Relaxed crystal structures

K2Pt3Si2S8 (C2/m), relaxed in r2SCAN+rVV10:
{"group": "C2/m", "cell": {"a": 11.172, "b": 7.8, "c": 8.417, "beta": 97.02}, "sites": [["Pt", "2b", 0, 0.5, 0], ["Pt", "4e", 0.25, 0.25, 0], ["Si", "4i", 0.7064, 0, 0.2817], ["S", "4i", 0.7469, 0, 0.5226], ["S", "4i", 0.8429, 0, 0.1186], ["S", "8j", 0.1001, 0.2911, 0.1657], ["K", "4h", 0, 0.2354, 0.5]]}

KPt2ScS6 (P-31m), relaxed in r2SCAN+rVV10:
{"group": "P-31m", "cell": {"a": 6.08, "c": 7.602}, "sites": [["Sc", "1a", 0, 0, 0], ["K", "1b", 0, 0, 0.5], ["Pt", "2c", "1/3", "2/3", 0], ["S", "6k", 0.3574, 0, 0.1812]]}

Cs2Pt3S4 (P63/mmc), relaxed in r2SCAN+rVV10:
{"group": "P6_3/mmc", "cell": {"a": 6.344, "c": 14.346}, "sites": [["Pt", "6h", 0.8338, 0.6676, 0.25], ["S", "4e", 0, 0, 0.1467], ["S", "4f", "1/3", "2/3", 0.6467], ["Cs", "4f", "1/3", "2/3", 0.102]]}

Pt3Si2S6 (R-3m), relaxed in r2SCAN+rVV10:
{"group": "R-3m", "cell": {"a": 7.124, "c": 20.581}, "sites": [["Pt", "9e", 0.5, 0, 0], ["S", "18h", 0.1792, 0.8208, 0.0617], ["Si", "6c", 0, 0, 0.4427]]}
